Relaxed surfaces of NbMo3N16Al8H8 (P63/mmc)

Miller indices refer to the conventional cell with roughly a = 6.1 Å, c = 21.6 Å. A slab's termination, or an adsorbate's site, needn't be the most stable one. Unless it was free, the lattice is the bulk crystal's, which may come from another functional.

A (0001) slab with OH added as an adsorbate (16 Al, 17 H, 6 Mo, 32 N, 2 Nb and 1 O atoms), relaxed in r2SCAN with the first 60 atoms held:
74
Lattice="6.0741 0 0 -3.0371 5.2604 0 0 0 35.0592" pbc="T T F"
H 1.512 0.873 6.143
H 4.562 0.873 6.143
H 0 3.507 6.146
H 3.037 3.515 6.143
N 1.517 0.876 7.161
N 4.557 0.876 7.161
N 0 3.507 7.166
N 3.037 3.509 7.161
Al 0 0 7.86
Al 3.037 0.004 7.858
Al 1.522 2.628 7.858
Al 4.552 2.628 7.858
N 0 0 9.66
N 3.037 0.021 9.652
N 1.537 2.62 9.652
N 4.537 2.62 9.652
Mo 1.524 0.88 10.865
Mo 4.55 0.88 10.865
Nb 0 3.507 10.865
Mo 3.037 3.501 10.865
N 0 0 12.07
N 3.037 0.021 12.077
N 1.537 2.62 12.077
N 4.537 2.62 12.077
Al 0 0 13.868
Al 3.037 0.004 13.87
Al 1.522 2.628 13.87
Al 4.552 2.628 13.87
N 1.517 0.876 14.571
N 4.557 0.876 14.571
N 0 3.507 14.566
N 3.037 3.509 14.571
H 1.513 0.873 15.589
H 4.561 0.873 15.589
H 0 3.507 15.586
H 3.037 3.514 15.589
H 0 1.747 16.97
H 3.037 1.753 16.973
H -1.524 4.387 16.97
H 1.524 4.387 16.97
N 0 1.751 17.988
N 3.037 1.753 17.993
N -1.52 4.385 17.988
N 1.52 4.385 17.988
Al 0 0 18.691
Al -1.515 2.632 18.689
Al 1.515 2.632 18.689
Al 0 5.256 18.689
N 0 0 20.49
N -1.5 2.641 20.482
N 1.5 2.641 20.482
N 0 5.239 20.482
Mo 0 1.76 21.694
Nb 3.037 1.753 21.694
Mo -1.513 4.381 21.694
Mo 1.513 4.381 21.694
N 0 0 22.899
N -1.5 2.641 22.907
N 1.5 2.641 22.907
N 0 5.239 22.907
Al -1.511 2.634 24.719
Al 1.511 2.634 24.717
Al 0 5.252 24.719
N 3.036 1.754 25.356
N -0.001 1.826 25.498
N -1.447 4.342 25.49
N 1.454 4.348 25.498
Al -3.027 5.254 25.858
H 3.024 1.761 26.376
H 0.014 2.171 26.461
H -1.17 4.182 26.463
H 1.163 4.162 26.461
O -2.881 5.171 27.618
H 5.618 0.262 28.26

A (0001) slab with H2O added as an adsorbate (16 Al, 18 H, 6 Mo, 32 N, 2 Nb and 1 O atoms), relaxed in r2SCAN with the first 60 atoms held:
75
Lattice="6.0741 0 0 -3.0371 5.2604 0 0 0 35.0592" pbc="T T F"
H 1.512 0.873 6.143
H 4.562 0.873 6.143
H 0 3.507 6.146
H 3.037 3.515 6.143
N 1.517 0.876 7.161
N 4.557 0.876 7.161
N 0 3.507 7.166
N 3.037 3.509 7.161
Al 0 0 7.86
Al 3.037 0.004 7.858
Al 1.522 2.628 7.858
Al 4.552 2.628 7.858
N 0 0 9.66
N 3.037 0.021 9.652
N 1.537 2.62 9.652
N 4.537 2.62 9.652
Mo 1.524 0.88 10.865
Mo 4.55 0.88 10.865
Nb 0 3.507 10.865
Mo 3.037 3.501 10.865
N 0 0 12.07
N 3.037 0.021 12.077
N 1.537 2.62 12.077
N 4.537 2.62 12.077
Al 0 0 13.868
Al 3.037 0.004 13.87
Al 1.522 2.628 13.87
Al 4.552 2.628 13.87
N 1.517 0.876 14.571
N 4.557 0.876 14.571
N 0 3.507 14.566
N 3.037 3.509 14.571
H 1.513 0.873 15.589
H 4.561 0.873 15.589
H 0 3.507 15.586
H 3.037 3.514 15.589
H 0 1.747 16.97
H 3.037 1.753 16.973
H -1.524 4.387 16.97
H 1.524 4.387 16.97
N 0 1.751 17.988
N 3.037 1.753 17.993
N -1.52 4.385 17.988
N 1.52 4.385 17.988
Al 0 0 18.691
Al -1.515 2.632 18.689
Al 1.515 2.632 18.689
Al 0 5.256 18.689
N 0 0 20.49
N -1.5 2.641 20.482
N 1.5 2.641 20.482
N 0 5.239 20.482
Mo 0 1.76 21.694
Nb 3.037 1.753 21.694
Mo -1.513 4.381 21.694
Mo 1.513 4.381 21.694
N 0 0 22.899
N -1.5 2.641 22.907
N 1.5 2.641 22.907
N 0 5.239 22.907
Al -1.517 2.632 24.713
Al 1.517 2.635 24.711
Al 0.003 5.258 24.716
Al 3.035 5.26 24.71
N 0.001 1.753 25.39
N 3.036 1.755 25.386
N -1.52 4.386 25.393
N 1.521 4.385 25.391
H 0.011 1.751 26.409
H 3.006 1.785 26.405
H 1.54 4.344 26.41
H -1.525 4.39 26.412
O 2.095 3.01 28.384
H 2.796 3.381 28.931
H 1.422 2.739 29.019

A (0001) slab (16 Al, 16 H, 6 Mo, 32 N and 2 Nb atoms), relaxed in r2SCAN with the first 60 atoms held:
72
Lattice="6.0741 0 0 -3.0371 5.2604 0 0 0 35.0592" pbc="T T F"
H 1.512 0.873 6.143
H 4.562 0.873 6.143
H 0 3.507 6.146
H 3.037 3.515 6.143
N 1.517 0.876 7.161
N 4.557 0.876 7.161
N 0 3.507 7.166
N 3.037 3.509 7.161
Al 0 0 7.86
Al 3.037 0.004 7.858
Al 1.522 2.628 7.858
Al 4.552 2.628 7.858
N 0 0 9.66
N 3.037 0.021 9.652
N 1.537 2.62 9.652
N 4.537 2.62 9.652
Mo 1.524 0.88 10.865
Mo 4.55 0.88 10.865
Nb 0 3.507 10.865
Mo 3.037 3.501 10.865
N 0 0 12.07
N 3.037 0.021 12.077
N 1.537 2.62 12.077
N 4.537 2.62 12.077
Al 0 0 13.868
Al 3.037 0.004 13.87
Al 1.522 2.628 13.87
Al 4.552 2.628 13.87
N 1.517 0.876 14.571
N 4.557 0.876 14.571
N 0 3.507 14.566
N 3.037 3.509 14.571
H 1.513 0.873 15.589
H 4.561 0.873 15.589
H 0 3.507 15.586
H 3.037 3.514 15.589
H 0 1.747 16.97
H 3.037 1.753 16.973
H -1.524 4.387 16.97
H 1.524 4.387 16.97
N 0 1.751 17.988
N 3.037 1.753 17.993
N -1.52 4.385 17.988
N 1.52 4.385 17.988
Al 0 0 18.691
Al -1.515 2.632 18.689
Al 1.515 2.632 18.689
Al 0 5.256 18.689
N 0 0 20.49
N -1.5 2.641 20.482
N 1.5 2.641 20.482
N 0 5.239 20.482
Mo 0 1.76 21.694
Nb 3.037 1.753 21.694
Mo -1.513 4.381 21.694
Mo 1.513 4.381 21.694
N 0 0 22.899
N -1.5 2.641 22.907
N 1.5 2.641 22.907
N 0 5.239 22.907
Al 0 0.001 24.698
Al -1.515 2.633 24.701
Al 1.515 2.633 24.7
Al 0 5.257 24.701
N 0.001 1.752 25.398
N 3.037 1.754 25.392
N -1.52 4.385 25.398
N 1.52 4.386 25.397
H 0 1.745 26.416
H 3.034 1.757 26.412
H -1.524 4.389 26.417
H 1.528 4.383 26.416
